Relaxed surfaces of SmMo6S8 (R-3)

Miller indices refer to the conventional cell with roughly a = 9.1 Å, c = 11.4 Å. A slab's termination, or an adsorbate's site, needn't be the most stable one. Unless it was free, the lattice is the bulk crystal's, which may come from another functional.

A (11-20) slab (18 Mo, 24 S and 3 Sm atoms), relaxed in r2SCAN:
45
Lattice="6.511 0 0 0.1723 9.267 0 0 0 30.3077" pbc="T T F"
S 4.12 5.182 7.654
S 0.977 4.997 8.732
Mo 2.945 3.588 9
S 4.981 2.24 9.414
Mo 2.986 6.122 9.551
Mo 5.143 4.686 9.839
S 5.046 7.098 10.349
S 1.719 2.109 10.442
Sm 6.325 0.136 11.007
Mo 1.645 4.505 11.099
Mo 3.779 2.995 11.421
S 1.818 7.005 11.52
Mo 3.926 5.64 11.987
S 4.029 0.619 12.336
S 5.811 4.093 12.256
S 2.564 4.073 13.356
S 0.827 0.604 13.498
Mo 2.877 8.304 13.609
S 5.001 6.952 13.96
Mo 2.891 1.65 14.321
Mo 5.013 0.094 14.503
S 1.686 6.863 15.112
S 4.997 2.404 15.196
Sm 0.086 4.634 15.154
Mo 1.67 9.173 15.805
Mo 3.792 7.617 15.986
S 1.683 2.315 16.348
Mo 3.806 0.963 16.698
S 5.857 8.663 16.81
S 4.119 5.194 16.951
S 2.655 8.648 17.971
S 0.873 5.174 18.052
Mo 2.757 3.627 18.321
S 4.865 2.262 18.787
Mo 2.904 6.273 18.886
Mo 5.038 4.762 19.208
Sm 0.359 9.131 19.3
S 4.965 7.158 19.865
S 1.638 2.169 19.959
Mo 1.54 4.581 20.469
Mo 3.697 3.145 20.757
S 1.702 7.027 20.894
Mo 3.738 5.679 21.308
S 5.706 4.27 21.575
S 2.564 4.085 22.654

A (10-11) slab (24 Mo, 32 S and 4 Sm atoms), relaxed in r2SCAN:
60
Lattice="9.1468 0 0 0 9.2686 0 0 0 28.4797" pbc="T T F"
S 5.885 0.707 8.345
S 1.448 5.508 8.483
S 0.067 2.654 8.889
Mo 3.741 0.106 9.24
Sm 8.385 0.261 9.183
Mo 8.398 4.802 9.193
S 4.275 7.048 9.16
S 3.322 2.491 9.425
S 7.693 7.006 9.403
S 6.241 4.122 10.068
S 1.623 8.806 10.211
Mo 1.454 3.936 10.339
Mo 5.841 8.433 10.379
Mo 5.343 1.784 10.549
Mo 0.682 6.445 10.605
Mo 8.226 3.168 11.235
Mo 3.561 7.805 11.355
Mo 2.984 1.15 11.522
Mo 7.47 5.683 11.522
S 7.362 0.737 11.705
S 2.731 5.422 11.745
S 1.067 2.484 12.477
S 5.588 7.108 12.526
Mo 5.164 0.246 12.736
S 4.558 2.551 12.685
Mo 0.554 4.863 12.723
S 8.951 7.15 12.746
S 7.382 4.138 13.401
S 2.844 8.876 13.465
Sm 4.407 4.926 13.981
Sm 0.167 9.219 14.498
S 1.729 5.269 15.015
S 6.338 0.738 15.079
Mo 8.556 4.631 15.743
S 4.769 6.995 15.734
Mo 4.019 0.014 15.756
S 0.015 2.326 15.795
S 3.506 2.393 16.002
S 8.133 7.037 15.953
S 1.842 8.723 16.735
S 6.358 4.139 16.775
Mo 1.589 3.726 16.958
Mo 6.25 8.462 16.957
Mo 1.012 6.34 17.125
Mo 5.494 1.708 17.244
Mo 8.377 3.092 17.931
Mo 3.891 7.7 17.875
Mo 3.12 0.94 18.141
Mo 7.88 5.712 18.1
S 2.95 5.339 18.269
S 7.479 0.754 18.411
S 1.251 2.385 19.055
S 6.028 7.139 19.077
Mo 0.832 4.77 19.24
Mo 5.322 0.075 19.286
Sm 5.335 4.616 19.297
S 0.299 7.097 19.32
S 4.506 2.223 19.591
S 3.125 8.637 19.997
S 7.836 4.17 20.134

A (01-12) slab (18 Mo, 24 S and 3 Sm atoms), relaxed in r2SCAN:
45
Lattice="6.511 0 0 0 9.1468 0 0 0 29.5236" pbc="T T F"
S 4.763 9.127 7.615
S 1.546 8.018 7.771
Mo 2.715 0.87 8.535
Mo 3.541 7.679 9.065
S 0.661 1.773 9.528
S 3.899 2.865 9.516
Mo 4.848 0.635 9.957
Mo 1.309 8.511 10.157
Sm 0.068 4.404 10.408
S 5.5 7.349 10.482
S 2.234 6.262 10.613
Mo 2.575 1.521 11.105
Mo 3.474 8.242 11.679
S 4.775 4.55 12.342
S 4.683 1.097 12.402
S 1.485 3.402 12.501
S 1.37 9.131 12.49
Mo 2.683 5.442 13.125
Mo 3.62 3.031 13.807
S 3.909 7.421 14.124
S 0.647 6.297 14.211
Mo 4.839 5.216 14.644
Sm 6.339 0 14.762
Mo 1.327 3.93 14.88
S 5.519 2.85 15.313
S 2.257 1.726 15.4
Mo 2.546 6.115 15.717
Mo 3.483 3.705 16.398
S 4.797 0.015 17.034
S 4.682 5.745 17.023
S 1.483 8.049 17.122
S 1.391 4.597 17.181
Mo 2.692 0.905 17.845
Mo 3.591 7.626 18.418
S 3.933 2.885 18.911
S 0.667 1.798 19.042
Sm 6.098 4.743 19.116
Mo 4.857 0.636 19.366
Mo 1.319 8.512 19.567
S 2.268 6.282 20.007
S 5.505 7.373 19.996
Mo 2.626 1.468 20.459
Mo 3.451 8.277 20.988
S 4.621 1.129 21.753
S 1.403 0.02 21.909

A (21-31) slab (24 Mo, 32 S and 4 Sm atoms), relaxed in r2SCAN with the first 27 atoms held:
60
Lattice="6.511 0 0 0.2585 14.6335 0 0 0 29.2029" pbc="T T F"
Mo 3.88 4.851 12.008
S 1.762 6.258 12.053
S 1.784 10.926 12.404
Mo 5.284 13.488 12.566
Mo 2.886 0.392 12.83
S 2.499 2.962 12.784
S 4.27 8.813 13.522
Mo 3.883 11.383 13.477
Mo 1.744 12.921 13.74
S 4.985 0.849 13.903
S 5.008 5.517 14.253
Mo 2.889 6.924 14.298
Sm 0.086 2.972 14.601
S 1.003 8.448 14.588
S 5.938 12.13 14.615
S 1.676 0.427 14.95
Mo 4.052 13.654 14.904
S 1.698 5.095 15.3
Mo 5.198 7.657 15.463
Mo 3.058 9.195 15.726
S 2.672 11.765 15.68
S 4.184 2.982 16.419
Mo 3.797 5.552 16.373
Mo 1.658 7.09 16.637
S 5.157 9.652 16.799
S 5.18 14.32 17.149
Mo 2.803 1.093 17.195
S 4.202 6.204 7.852
S 4.916 2.796 8.24
Mo 2.972 4.241 8.425
S 0.97 5.58 8.751
S 1.845 2.277 8.993
Mo 5.155 4.837 9.648
Mo 2.99 6.259 9.948
Sm 6.267 1.248 10.038
Mo 3.709 2.674 10.456
S 4.23 14.628 10.594
Mo 1.619 4.172 10.711
S 5.052 6.802 11.038
S 5.094 11.355 11.304
Mo 3.04 12.722 11.456
S 5.812 3.375 11.685
S 1.111 14.111 11.706
Sm 6.514 8.839 12.118
Sm 0.433 11.749 17.112
S 0.914 2.626 17.471
S 5.844 6.388 17.496
Mo 3.924 7.808 17.746
S 1.863 9.226 17.887
S 1.947 13.769 18.279
Mo 5.112 1.864 18.386
S 2.602 5.947 18.543
Mo 2.961 3.425 18.648
Mo 4.031 14.423 19.307
Mo 1.571 1.224 19.555
S 5.054 3.87 19.685
S 5.772 0.565 20.411
Mo 3.802 1.992 20.619
S 1.71 3.325 20.666
S 2.833 14.624 21.365
